Relaxed point defects in MgZnTe2 (P3m1)

Each is one defect in a periodic cell, named by the atoms that it adds and removes. Nearby atoms may have rearranged, and its site needn't be the most stable one. Unless it was free, the lattice is the bulk crystal's, which may come from another functional.

Mg in place of one Te atom (Mg13Te23Zn12, charge +2), relaxed in r2SCAN+rVV10:
48
Lattice="8.8811 0 -7.167 -4.4406 7.6913 -7.167 4.4406 7.6913 7.167" pbc="T T T"
Mg 4.417 10.213 -10.73
Te 4.391 5.113 -9.069
Te 2.274 9.023 -8.977
Te 6.575 8.996 -8.984
Zn 6.597 6.323 -8.158
Zn 2.231 6.366 -8.085
Zn 4.428 10.273 -7.801
Mg 7.066 1.551 -6.295
Mg -2.621 9.181 -6.251
Mg 8.89 4.661 -6.225
Mg 4.434 5.126 -6.172
Mg 8.889 12.83 -6.181
Mg -0.08 5.189 -6.14
Mg 4.529 12.881 -6.081
Mg 6.636 8.916 -6.046
Mg 2.143 9.033 -6.045
Te 6.776 6.282 -5.408
Te -0.2 10.252 -5.401
Te 6.743 14.313 -5.415
Te 4.651 2.546 -5.346
Te 2.207 6.425 -5.317
Te -2.291 6.585 -5.328
Te 8.877 10.253 -5.324
Te 4.427 10.294 -5.15
Zn -0.005 2.541 -2.587
Te 2.218 1.272 -1.855
Te 4.437 5.159 -1.923
Te 11.086 8.962 -1.896
Te 0.023 12.797 -1.906
Te -0.014 5.099 -1.835
Te 8.884 5.06 -1.832
Te 2.178 8.933 -1.826
Te 6.704 8.961 -1.836
Te 4.421 12.844 -1.824
Zn 4.434 10.234 -1.235
Zn 4.375 2.65 -0.997
Zn 11.192 6.414 -1.003
Zn 2.218 6.352 -0.937
Zn 6.611 6.401 -0.935
Zn 0.008 10.292 -0.927
Zn 8.907 10.289 -0.942
Zn 2.168 14.095 -0.936
Mg 4.433 5.145 0.957
Mg 2.195 8.866 1.025
Mg 6.778 9.003 1.016
Te 2.111 6.249 1.831
Te 6.674 6.407 1.832
Te 4.456 10.243 1.847

Mg in place of one Te atom (Mg13Te23Zn12, charge +4), relaxed in r2SCAN+rVV10:
48
Lattice="8.8811 0 -7.167 -4.4406 7.6913 -7.167 4.4406 7.6913 7.167" pbc="T T T"
Te 4.304 5.035 -9.075
Te 2.163 8.892 -8.975
Zn 6.585 5.807 -8.121
Zn 2.144 6.325 -7.988
Zn 3.926 10.486 -7.915
Mg -2.238 9.007 -6.386
Mg 8.925 4.941 -6.324
Mg 6.824 1.4 -6.17
Mg -0.027 5.08 -6.194
Mg 4.34 5.115 -6.151
Mg 2.018 8.933 -6.073
Mg 4.539 12.858 -5.965
Mg 8.819 12.85 -5.961
Te 6.711 6.326 -5.55
Te -2.215 6.456 -5.393
Te 4.344 10.221 -5.352
Te 4.509 2.536 -5.339
Te 8.985 10.224 -5.304
Te 2.157 6.382 -5.234
Te -0.164 10.24 -5.088
Te 6.68 14.248 -5.136
Te 9.041 2.54 -5.04
Mg 6.659 8.923 -4.798
Te 2.205 1.115 -2.044
Te -0.001 5.051 -2.001
Te 4.429 5.125 -2.027
Te 6.668 8.921 -1.879
Te 4.452 12.741 -1.902
Te 8.962 5.122 -1.8
Te 2.267 8.912 -1.846
Te 11.062 8.859 -1.847
Te -0.09 12.767 -1.787
Zn -0.001 2.451 -1.608
Zn 4.363 2.537 -1.595
Zn 2.214 6.326 -1.063
Zn 6.599 6.378 -0.986
Zn 4.467 10.231 -0.925
Zn 8.895 10.218 -0.927
Zn 2.304 14.018 -0.939
Zn 11.118 6.428 -0.677
Zn 0.462 10.431 -0.727
Mg 4.457 4.933 0.783
Mg 2.345 8.908 1.043
Mg 6.739 8.906 1.052
Te 6.598 6.309 1.74
Te 2.247 6.31 1.774
Te 4.53 10.222 1.855
Mg 2.238 4.041 3.482

Mg in place of one Te atom (Mg13Te23Zn12, charge -2), relaxed in r2SCAN+rVV10:
48
Lattice="8.8811 0 -7.167 -4.4406 7.6913 -7.167 4.4406 7.6913 7.167" pbc="T T T"
Mg 6.643 9.002 -9.787
Te 4.317 5.046 -9.023
Te 2.107 8.933 -8.946
Zn 6.61 6.669 -8.549
Zn 4.633 10.12 -8.454
Zn 2.154 6.362 -8.088
Mg 6.672 9.019 -6.867
Mg -2.217 8.975 -6.261
Mg 4.535 5.218 -6.238
Mg 4.454 12.693 -6.205
Mg 8.88 12.72 -6.151
Mg 6.687 1.303 -6.054
Mg -0.029 5.121 -6.086
Mg 8.79 5.183 -6.127
Mg 2.309 9.013 -6.132
Te 6.648 6.608 -5.367
Te 2.231 6.395 -5.291
Te 4.581 10.176 -5.307
Te 8.752 10.177 -5.32
Te 6.652 14.087 -5.283
Te 4.451 2.644 -5.248
Te 8.961 2.571 -5.156
Te -2.256 6.459 -5.199
Te -0.023 10.205 -5.176
Te 2.344 8.903 -1.852
Te 2.225 1.289 -1.849
Te 0.07 5.059 -1.768
Te 8.858 5.224 -1.831
Te 6.688 8.964 -1.795
Te 4.37 12.756 -1.758
Te 0.021 12.943 -1.786
Te 4.487 5.078 -1.741
Te 11.102 9.026 -1.736
Zn -0.191 10.115 -1.362
Zn 4.424 2.533 -0.902
Zn 0.033 2.561 -0.943
Zn 2.259 6.374 -0.898
Zn 6.688 6.434 -0.9
Zn 11.079 6.449 -0.901
Zn 4.462 10.172 -0.902
Zn 8.839 10.273 -0.88
Zn 2.204 14.121 -0.923
Mg 2.11 9.025 0.937
Mg 6.681 8.982 1.034
Mg 4.448 5.118 1.108
Te 2.21 6.436 1.886
Te 6.72 6.391 1.91
Te 4.4 10.219 1.909

Mg in place of one Te atom (Mg13Te23Zn12, charge -4), loosely relaxed in r2SCAN+rVV10:
48
Lattice="8.8811 0 -7.167 -4.4406 7.6913 -7.167 4.4406 7.6913 7.167" pbc="T T T"
Mg 6.74 9.08 -9.766
Te 2.067 8.872 -9.02
Te 4.314 5.009 -8.867
Zn 6.523 6.726 -8.46
Zn 4.636 9.92 -8.503
Zn 2.032 6.264 -8.171
Mg 6.729 8.755 -6.745
Mg -2.233 8.521 -6.315
Mg 2.283 8.98 -6.209
Mg 4.571 12.688 -6.153
Mg 9.393 13.033 -6.236
Mg 4.527 5.305 -6.091
Mg -0.557 5.488 -6.147
Mg 6.7 1.307 -6.032
Mg 8.717 5.21 -6.024
Te 8.811 10.398 -5.508
Te 2.024 6.361 -5.42
Te 4.593 10.096 -5.396
Te -0.079 10.154 -5.369
Te 6.869 14.057 -5.419
Te 9.028 2.544 -5.289
Te 4.447 2.641 -5.216
Te 6.644 6.522 -4.919
Te -2.281 6.751 -4.253
Te 4.438 12.696 -2.132
Te 0.006 12.883 -2.045
Te 2.168 1.235 -1.941
Te 2.337 8.912 -1.865
Te 8.887 5.135 -1.773
Te 6.706 8.967 -1.751
Te 4.459 5.08 -1.705
Te 11.104 9.009 -1.736
Te 0.05 5.07 -1.642
Zn -0.207 10.176 -1.281
Zn 4.34 2.471 -0.986
Zn 11.169 6.371 -1.012
Zn 4.462 10.292 -1.017
Zn 2.257 13.92 -0.966
Zn 0.073 2.536 -0.897
Zn 2.242 6.392 -0.88
Zn 6.723 6.408 -0.945
Zn 8.86 10.226 -0.821
Mg 2.15 9.082 0.927
Mg 6.61 9.066 1.079
Mg 4.436 5.117 1.155
Te 6.754 6.423 1.839
Te 4.351 10.488 1.769
Te 2.198 6.503 1.894

Mg in place of one Te atom (Mg13Te23Zn12, charge +1, atomic moments summing to 0.3 μB), relaxed in r2SCAN+rVV10:
48
Lattice="8.8811 0 -7.167 -4.4406 7.6913 -7.167 4.4406 7.6913 7.167" pbc="T T T"
Te 4.404 5.13 -9.055
Te 2.248 9.017 -8.888
Te 6.573 8.988 -8.916
Zn 6.633 6.325 -8.136
Zn 2.231 6.372 -8.05
Zn 4.418 10.268 -7.77
Mg 7.257 1.596 -6.478
Mg 8.882 4.464 -6.346
Mg 4.47 5.109 -6.152
Mg 8.894 12.859 -6.15
Mg -0.096 5.219 -6.087
Mg 6.639 8.868 -6
Mg 2.087 9.05 -5.973
Mg 4.56 12.911 -5.99
Te 4.77 2.502 -5.433
Te 6.848 6.213 -5.408
Te -2.307 6.693 -5.397
Te -0.322 10.223 -5.414
Te 6.778 14.4 -5.399
Te 2.239 6.416 -5.291
Te 8.868 10.273 -5.305
Te 4.425 10.287 -5.114
Mg 8.809 2.617 -3.579
Zn -0.002 2.518 -2.474
Te 2.31 1.248 -2.069
Te 11.035 8.901 -2.083
Te -0.029 5.147 -1.978
Te 4.451 5.143 -1.895
Te 0.013 12.8 -1.88
Te 2.162 8.937 -1.792
Te 6.694 8.953 -1.806
Te 4.43 12.833 -1.787
Te 8.897 5.093 -1.717
Zn 4.425 10.226 -1.146
Zn 4.35 2.627 -0.974
Zn 2.193 6.317 -0.97
Zn 11.19 6.454 -0.965
Zn 8.955 10.268 -0.996
Zn 2.172 14.149 -0.969
Zn 6.622 6.395 -0.893
Zn -0.024 10.284 -0.893
Mg 1.638 1.582 0.705
Mg 4.421 5.128 0.999
Mg 2.181 8.838 1.07
Mg 6.815 9.021 1.053
Te 2.041 6.188 1.766
Te 4.455 10.246 1.834
Te 6.657 6.414 1.871

Mg in place of one Te atom (Mg13Te23Zn12, charge -1, atomic moments summing to 0.5 μB), relaxed in r2SCAN+rVV10:
48
Lattice="8.8811 0 -7.167 -4.4406 7.6913 -7.167 4.4406 7.6913 7.167" pbc="T T T"
Mg 6.659 9.032 -9.802
Te 4.385 5.083 -9.036
Te 2.18 8.975 -8.939
Zn 6.75 6.633 -8.544
Zn 4.667 10.267 -8.413
Zn 2.205 6.389 -8.088
Mg 6.545 8.928 -6.846
Mg -2.216 8.949 -6.274
Mg 4.544 5.205 -6.236
Mg 4.424 12.728 -6.206
Mg 6.677 1.306 -6.061
Mg -0.006 5.134 -6.103
Mg 8.796 5.142 -6.141
Mg 2.294 9.016 -6.117
Mg 8.86 12.771 -6.14
Te 8.714 10.155 -5.474
Te 4.442 2.638 -5.254
Te 2.249 6.398 -5.297
Te 6.664 6.572 -5.35
Te 4.561 10.201 -5.311
Te 6.631 14.096 -5.285
Te 8.967 2.541 -5.153
Te -2.253 6.437 -5.206
Te -0.045 10.189 -5.161
Te 2.228 1.232 -1.858
Te 8.823 5.258 -1.854
Te 2.269 8.921 -1.859
Te 0.091 5.006 -1.79
Te 6.649 8.993 -1.796
Te 11.092 9.005 -1.751
Te 4.405 12.777 -1.78
Te -0.01 12.886 -1.807
Te 4.473 5.087 -1.746
Zn -0.067 10.208 -1.12
Zn 0.03 2.507 -0.942
Zn 4.437 2.525 -0.94
Zn 2.238 6.364 -0.899
Zn 11.051 6.436 -0.903
Zn 6.655 6.456 -0.878
Zn 4.434 10.216 -0.902
Zn 8.835 10.289 -0.88
Zn 2.215 14.068 -0.937
Mg 2.151 8.979 0.96
Mg 6.664 8.995 1.04
Mg 4.44 5.101 1.107
Te 2.196 6.409 1.888
Te 6.692 6.406 1.918
Te 4.387 10.238 1.906

Mg in place of one Te atom (Mg13Te23Zn12, charge -3, atomic moments summing to 0.5 μB), loosely relaxed in r2SCAN+rVV10:
48
Lattice="8.8811 0 -7.167 -4.4406 7.6913 -7.167 4.4406 7.6913 7.167" pbc="T T T"
Mg 6.717 9.078 -9.831
Te 2.065 8.89 -8.994
Te 4.292 5.009 -8.898
Zn 6.537 6.651 -8.557
Zn 4.605 9.937 -8.472
Zn 2.063 6.302 -8.122
Mg 6.715 8.9 -6.85
Mg -2.225 8.592 -6.278
Mg -0.452 5.42 -6.18
Mg 2.279 8.99 -6.172
Mg 4.537 12.696 -6.196
Mg 9.297 12.991 -6.208
Mg 4.483 5.26 -6.116
Mg 6.693 1.298 -6.014
Mg 8.771 5.191 -6.022
Te 8.802 10.366 -5.483
Te 2.051 6.37 -5.369
Te 4.584 10.135 -5.383
Te 6.812 14.05 -5.386
Te -0.079 10.179 -5.322
Te 9.022 2.533 -5.229
Te 4.439 2.633 -5.211
Te 6.635 6.594 -5.162
Te -2.256 6.665 -4.342
Te 4.422 12.721 -2.016
Te 0.018 12.872 -1.965
Te 2.181 1.248 -1.905
Te 2.348 8.904 -1.864
Te 8.884 5.137 -1.824
Te 6.7 8.958 -1.769
Te 4.472 5.087 -1.744
Te 11.112 9.008 -1.714
Te 0.068 5.062 -1.649
Zn -0.164 10.127 -1.305
Zn 4.352 2.507 -0.96
Zn 11.149 6.378 -0.982
Zn 4.461 10.264 -0.977
Zn 2.234 13.992 -0.955
Zn 0.068 2.538 -0.883
Zn 2.257 6.391 -0.877
Zn 6.724 6.407 -0.938
Zn 8.855 10.221 -0.818
Mg 2.151 9.071 0.942
Mg 4.449 5.121 1.112
Mg 6.61 9.046 1.065
Te 6.749 6.413 1.849
Te 4.364 10.45 1.808
Te 2.225 6.49 1.901

Zn in place of one Te atom (Mg12Te23Zn13, charge +2), loosely relaxed in r2SCAN+rVV10:
48
Lattice="8.8811 0 -7.167 -4.4406 7.6913 -7.167 4.4406 7.6913 7.167" pbc="T T T"
Te 4.276 4.989 -9.103
Te 2.036 8.891 -9.051
Zn 6.62 5.697 -8.219
Zn 3.782 10.637 -8.228
Zn 2.16 6.326 -7.987
Mg 6.819 9.075 -7.174
Mg 4.417 5.145 -6.203
Mg 8.879 5.109 -6.15
Mg 2.184 8.936 -6.153
Mg -2.238 8.966 -6.222
Mg 4.439 12.841 -6.211
Mg 6.648 1.288 -6.107
Mg -0.018 5.11 -6.063
Mg 8.881 12.821 -6.059
Te 6.66 6.655 -5.751
Te 4.618 10.151 -5.768
Te 8.74 10.17 -5.404
Te 4.442 2.612 -5.25
Te 6.629 14.095 -5.257
Te 8.897 2.554 -5.212
Te -2.226 6.448 -5.177
Te 2.233 6.4 -5.224
Te -0.047 10.199 -5.123
Zn -1.113 9.552 -2.684
Te 8.783 5.306 -1.959
Te 2.114 1.184 -1.854
Te 0.093 4.984 -1.889
Te 4.393 5.15 -1.751
Te 11.06 8.945 -1.795
Te 2.315 8.951 -1.82
Te 6.608 8.966 -1.812
Te 4.424 12.768 -1.771
Te 0.04 12.898 -1.791
Zn 4.281 2.559 -1.328
Zn -0.045 2.478 -0.867
Zn 11.082 6.412 -0.852
Zn 8.825 10.173 -0.874
Zn 2.179 6.413 -0.808
Zn 6.607 6.464 -0.836
Zn 4.483 10.245 -0.79
Zn 0.364 10.449 -0.83
Zn 2.275 14.074 -0.818
Mg 4.412 5.105 1.113
Mg 2.221 8.976 1.092
Mg 6.663 8.962 1.064
Te 6.673 6.371 1.934
Te 2.183 6.405 1.952
Te 4.438 10.238 1.978

Zn in place of one Te atom (Mg12Te23Zn13, charge -2), loosely relaxed in r2SCAN+rVV10:
48
Lattice="8.8811 0 -7.167 -4.4406 7.6913 -7.167 4.4406 7.6913 7.167" pbc="T T T"
Te 4.267 4.991 -9.103
Zn 6.596 6.456 -8.984
Te 2.141 8.953 -8.966
Zn 6.669 8.795 -8.932
Zn 4.645 10.026 -8.326
Zn 2.16 6.385 -8.114
Mg 8.755 5.239 -6.325
Mg 4.548 5.265 -6.343
Mg 6.692 9.446 -6.34
Mg 4.423 12.743 -6.162
Mg 6.669 1.294 -6.135
Mg -0.003 5.142 -6.126
Mg -2.235 9.028 -6.149
Mg 2.348 9.038 -6.15
Mg 8.91 12.741 -6.149
Te 6.658 6.762 -5.658
Te 4.468 2.688 -5.327
Te 8.871 2.669 -5.28
Te 2.265 6.418 -5.329
Te -2.23 6.466 -5.265
Te 6.664 14.099 -5.31
Te 0.026 10.249 -5.237
Te 4.441 10.32 -5.03
Te 8.949 10.299 -5.047
Te 0.098 4.981 -1.945
Te 2.218 1.244 -1.803
Te 4.489 5.069 -1.806
Te 8.858 5.106 -1.801
Te 2.276 8.915 -1.841
Te 6.672 8.894 -1.82
Te 11.107 8.94 -1.803
Te 0.013 12.811 -1.789
Te 4.387 12.767 -1.788
Zn -0.197 10.038 -1.194
Zn 2.239 6.355 -0.982
Zn 8.852 10.212 -0.955
Zn 0.008 2.524 -0.94
Zn 4.418 2.525 -0.882
Zn 6.69 6.383 -0.899
Zn 11.086 6.373 -0.934
Zn 4.453 10.175 -0.95
Zn 2.193 14.076 -0.902
Mg 2.11 9.01 0.949
Mg 4.445 5.141 1.042
Mg 6.692 9.012 1.002
Te 2.171 6.405 1.812
Te 4.416 10.233 1.85
Te 6.679 6.446 1.906

Zn in place of one Te atom (Mg12Te23Zn13, charge -4), loosely relaxed in r2SCAN+rVV10:
48
Lattice="8.8811 0 -7.167 -4.4406 7.6913 -7.167 4.4406 7.6913 7.167" pbc="T T T"
Zn 6.663 9.006 -9.997
Te 4.377 5.098 -8.978
Te 2.152 8.911 -9.038
Zn 6.585 7.025 -8.614
Zn 4.899 9.846 -8.578
Zn 2.147 6.358 -8.17
Mg 6.681 8.983 -6.564
Mg 2.52 9.054 -6.269
Mg -0.003 5.118 -6.16
Mg 4.622 5.303 -6.214
Mg 8.675 5.337 -6.249
Mg 4.487 12.609 -6.16
Mg 8.835 12.596 -6.223
Mg 6.647 1.3 -6.119
Mg -2.199 9.025 -5.751
Te 2.239 6.442 -5.372
Te 4.438 2.674 -5.281
Te 8.809 2.738 -5.326
Te -2.287 6.321 -5.325
Te 0.214 10.269 -5.32
Te 6.679 14.089 -5.314
Te 8.779 10.192 -5.069
Te 6.652 6.585 -5.041
Te 4.607 10.191 -5.043
Te 0.027 5.124 -1.849
Te 4.477 5.073 -1.777
Te 8.879 5.108 -1.766
Te 2.262 8.912 -1.803
Te 11.092 9.001 -1.778
Te 4.347 12.75 -1.809
Te -0.04 12.868 -1.835
Te 6.682 8.948 -1.737
Te 2.212 1.287 -1.624
Zn -0.476 9.933 -1.425
Zn 2.239 6.358 -0.961
Zn 4.482 2.503 -0.878
Zn 0.001 2.628 -0.899
Zn 6.718 6.383 -0.929
Zn 11.069 6.424 -0.945
Zn 4.423 10.171 -0.947
Zn 8.852 10.29 -0.923
Zn 2.127 14.08 -0.895
Mg 4.46 5.163 1.05
Mg 2.026 9.044 0.967
Mg 6.68 8.987 1.06
Te 2.184 6.418 1.84
Te 6.743 6.399 1.903
Te 4.386 10.22 1.875

Zn in place of one Te atom (Mg12Te23Zn13, charge +1, atomic moments summing to 0.5 μB), relaxed in r2SCAN+rVV10:
48
Lattice="8.8811 0 -7.167 -4.4406 7.6913 -7.167 4.4406 7.6913 7.167" pbc="T T T"
Te 4.42 5.118 -9.108
Te 2.051 8.882 -9.04
Zn 6.759 6.46 -8.479
Zn 3.764 10.645 -8.183
Zn 2.218 6.267 -8.042
Mg 6.782 9.066 -6.888
Mg 4.548 5.183 -6.289
Mg 8.844 5.131 -6.209
Mg -2.213 9.011 -6.203
Mg 4.45 12.863 -6.185
Mg 6.624 1.298 -6.144
Mg 0.012 5.111 -6.079
Mg 2.034 8.932 -6.12
Mg 8.914 12.813 -6.105
Te 4.496 10.168 -5.7
Te 6.695 6.642 -5.6
Te 4.432 2.646 -5.295
Te 8.866 2.57 -5.257
Te 2.295 6.365 -5.291
Te 8.789 10.216 -5.344
Te 6.662 14.11 -5.276
Te -2.206 6.446 -5.231
Te -0.114 10.092 -4.845
Zn -1.238 8.708 -2.379
Te 0.108 5.029 -1.89
Te 8.818 5.296 -1.939
Te 2.088 1.205 -1.846
Te 2.294 8.935 -1.793
Te 6.622 9.004 -1.817
Te 11.058 8.965 -1.828
Te 4.425 12.762 -1.795
Te 0.043 12.891 -1.798
Te 4.44 5.137 -1.698
Zn 4.285 2.55 -1.528
Zn -0.076 2.538 -0.881
Zn 11.129 6.428 -0.875
Zn 8.85 10.272 -0.941
Zn 0.14 10.359 -0.946
Zn 2.266 14.064 -0.85
Zn 2.201 6.384 -0.831
Zn 6.646 6.483 -0.847
Zn 4.462 10.247 -0.803
Mg 6.653 8.981 1.048
Mg 2.195 8.95 1.064
Mg 4.406 4.943 1.202
Te 2.196 6.364 1.923
Te 6.646 6.376 1.908
Te 4.414 10.234 1.959

Zn in place of one Te atom (Mg12Te23Zn13, charge -1, atomic moments summing to 0.5 μB), loosely relaxed in r2SCAN+rVV10:
48
Lattice="8.8811 0 -7.167 -4.4406 7.6913 -7.167 4.4406 7.6913 7.167" pbc="T T T"
Te 4.347 5.019 -9.149
Te 2.266 8.976 -8.964
Zn 6.734 6.436 -8.919
Zn 6.666 8.803 -8.853
Zn 4.665 10.195 -8.169
Zn 2.216 6.391 -8.141
Mg 4.549 5.224 -6.366
Mg 8.775 5.198 -6.36
Mg 6.662 1.302 -6.174
Mg -2.23 9.012 -6.179
Mg 6.522 9.351 -6.185
Mg 4.389 12.808 -6.162
Mg 0.007 5.151 -6.144
Mg 2.316 9.006 -6.143
Mg 8.892 12.829 -6.139
Te 6.663 6.686 -5.633
Te 2.291 6.394 -5.35
Te 8.873 2.648 -5.31
Te 4.464 2.672 -5.341
Te -2.218 6.461 -5.253
Te 0.012 10.239 -5.263
Te 6.638 14.12 -5.302
Te 8.909 10.283 -5.234
Te 4.334 10.384 -5
Te 0.138 4.94 -1.976
Te 2.256 1.204 -1.832
Te 4.486 5.065 -1.843
Te 8.84 5.127 -1.815
Te 2.172 8.913 -1.832
Te 6.64 8.932 -1.845
Te 11.098 8.929 -1.848
Te -0.016 12.773 -1.795
Te 4.409 12.78 -1.802
Zn 0.025 2.476 -0.965
Zn 2.244 6.331 -0.985
Zn 4.409 10.194 -0.952
Zn 8.856 10.232 -0.971
Zn 4.473 2.511 -0.908
Zn 6.644 6.408 -0.912
Zn 11.068 6.378 -0.937
Zn -0.126 10.155 -0.922
Zn 2.208 14.054 -0.908
Mg 4.447 5.118 1.005
Mg 2.175 8.931 0.971
Mg 6.676 9.031 0.983
Te 2.168 6.352 1.82
Te 4.403 10.249 1.848
Te 6.637 6.473 1.894

Zn in place of one Te atom (Mg12Te23Zn13, charge -3, atomic moments summing to 0.4 μB), loosely relaxed in r2SCAN+rVV10:
48
Lattice="8.8811 0 -7.167 -4.4406 7.6913 -7.167 4.4406 7.6913 7.167" pbc="T T T"
Zn 6.681 8.983 -9.462
Te 4.349 5.059 -9.021
Te 2.11 8.925 -9.007
Zn 6.611 6.72 -8.694
Zn 4.687 10.032 -8.649
Zn 2.161 6.362 -8.132
Mg 6.66 8.981 -6.734
Mg 4.58 5.255 -6.236
Mg 8.717 5.258 -6.199
Mg 2.417 9.043 -6.214
Mg 4.468 12.636 -6.21
Mg 8.863 12.658 -6.201
Mg 6.657 1.296 -6.105
Mg -0.017 5.118 -6.128
Mg -2.202 9.005 -5.889
Te 2.237 6.423 -5.351
Te 4.435 2.652 -5.277
Te 6.659 14.082 -5.33
Te 8.849 2.665 -5.238
Te -2.273 6.36 -5.235
Te 6.639 6.594 -5.187
Te 4.6 10.181 -5.171
Te 8.76 10.175 -5.215
Te 0.125 10.266 -5.242
Te 0.05 5.068 -1.822
Te 4.471 5.092 -1.777
Te 8.856 5.174 -1.828
Te 2.309 8.922 -1.845
Te 6.691 8.962 -1.787
Te 11.099 9.007 -1.777
Te 4.367 12.764 -1.794
Te 0.015 12.92 -1.83
Te 2.216 1.291 -1.644
Zn -0.252 10.097 -1.488
Zn 2.232 6.378 -0.939
Zn 6.693 6.421 -0.924
Zn 11.075 6.427 -0.95
Zn 4.455 10.185 -0.937
Zn 8.853 10.265 -0.906
Zn 4.45 2.544 -0.841
Zn 0.002 2.586 -0.847
Zn 2.184 14.099 -0.843
Mg 2.071 9.038 0.94
Mg 6.678 8.981 1.029
Mg 4.455 5.154 1.061
Te 2.189 6.425 1.844
Te 6.741 6.398 1.89
Te 4.398 10.214 1.88
